Relaxed surfaces of ThSnAu2 (Fm-3m)

Miller indices refer to the conventional cell with roughly a = 7.2 Å. A slab's termination, or an adsorbate's site, needn't be the most stable one. Unless it was free, the lattice is the bulk crystal's, which may come from another functional.

A (110) slab (12 Au, 6 Sn and 6 Th atoms), relaxed in r2SCAN:
24
Lattice="5.0688 0 0 0 7.1683 0 0 0 28.2919" pbc="T T F"
Au 2.534 1.75 7.517
Au 2.534 5.418 7.517
Sn 0 3.584 7.709
Th 0 0 8.17
Th 2.534 3.584 9.991
Sn 2.534 0 10.431
Au 0 1.908 10.5
Au 0 5.26 10.5
Au 2.534 1.849 12.662
Au 2.534 5.32 12.662
Sn 0 3.584 12.915
Th 0 0 13.022
Th 2.534 3.584 15.27
Sn 2.534 0 15.377
Au 0 1.736 15.63
Au 0 5.433 15.63
Au 2.534 1.676 17.792
Au 2.534 5.492 17.792
Sn 0 3.584 17.861
Th 0 0 18.301
Th 2.534 3.584 20.122
Sn 2.534 0 20.583
Au 0 1.834 20.775
Au 0 5.334 20.775

A (111) slab (8 Au, 4 Sn and 4 Th atoms), relaxed in r2SCAN with the first 6 atoms held:
16
Lattice="5.0688 0 0 -2.5344 4.3897 0 0 0 31.1398" pbc="T T F"
Au 0 0 12.983
Th 0 2.926 14.018
Au 2.534 1.463 15.053
Sn 0 0 16.087
Au 0 2.926 17.122
Th 2.534 1.463 18.157
Sn 0 2.926 8.059
Au 2.534 1.463 8.305
Th 0 0 9.81
Au 0 2.926 10.919
Sn 2.534 1.463 11.915
Au 0 0 19.162
Sn 0 2.926 20.128
Au 2.534 1.463 21.478
Th 0 0 22.174
Au 0 2.926 23.12

A (331) slab (28 Au, 14 Sn and 14 Th atoms), relaxed in r2SCAN:
56
Lattice="5.0688 0 0 0 22.0942 0 0 0 27.1316" pbc="T T F"
Sn 0 3.274 8.072
Au 2.534 1.872 8.288
Au 0 12.65 8.651
Au 0 9.149 8.824
Au 2.534 20.391 8.803
Th 0 0.054 9.132
Au 0 5.934 9.144
Th 2.534 10.953 9.135
Sn 2.534 7.515 9.343
Sn 0 18.666 9.316
Au 2.534 17.083 9.357
Th 2.534 4.289 10.202
Th 0 15.343 10.213
Au 2.534 13.642 10.535
Au 0 2.613 10.87
Sn 2.534 0.725 11.233
Sn 0 11.643 11.387
Th 0 8.055 11.723
Th 2.534 19.114 11.705
Au 2.534 9.712 11.794
Au 0 20.775 11.773
Au 2.534 6.382 12.369
Au 0 17.434 12.352
Sn 0 4.79 12.735
Sn 2.534 15.79 12.685
Au 0 14.057 13.053
Au 2.534 2.979 13.159
Th 0 1.163 13.566
Th 2.534 12.21 13.566
Au 2.534 21.441 13.973
Au 0 10.363 14.079
Sn 2.534 8.63 14.446
Sn 0 19.63 14.397
Au 0 6.985 14.78
Au 2.534 18.037 14.763
Au 2.534 14.707 15.338
Au 0 3.645 15.358
Th 2.534 5.306 15.427
Th 0 16.365 15.409
Sn 0 12.777 15.744
Sn 2.534 1.6 15.899
Au 0 21.807 16.262
Au 2.534 10.778 16.597
Th 0 9.077 16.919
Th 2.534 20.131 16.93
Sn 0 5.754 17.816
Au 2.534 7.337 17.774
Sn 2.534 16.905 17.788
Th 0 2.271 18
Th 2.534 13.467 17.996
Au 0 18.486 17.987
Au 2.534 4.028 18.328
Au 0 15.271 18.307
Au 0 11.769 18.48
Au 2.534 0.453 18.844
Sn 0 21.146 19.06

A (210) slab (14 Au, 7 Sn and 7 Th atoms), relaxed in r2SCAN:
28
Lattice="7.1683 0 0 -3.5841 8.0144 0 0 0 26.8402" pbc="T T F"
Au 1.83 6.962 8.315
Sn 3.737 4.911 8.541
Au 5.262 2.236 8.881
Au 2.24 2.442 9.079
Th 0.038 4.543 9.14
Th 0.123 0.443 10.187
Sn -0.035 8.014 10.152
Au -1.966 5.789 10.953
Au 2.005 5.721 11.126
Th 3.63 3.175 11.701
Sn -0.066 3.231 12.043
Au 5.392 0.773 12.511
Au 1.788 0.856 12.677
Th 0 6.412 13.42
Sn 3.584 6.412 13.42
Au 1.796 3.953 14.163
Au 5.36 4.036 14.329
Sn 3.651 1.578 14.797
Th -0.046 1.634 15.139
Au -2.005 7.103 15.714
Au 1.966 7.034 15.888
Th 3.461 4.366 16.653
Sn 0.035 4.809 16.688
Th 3.546 0.266 17.7
Au 1.344 2.366 17.761
Au 5.49 2.572 17.959
Sn 3.431 7.912 18.299
Au -1.83 5.861 18.525
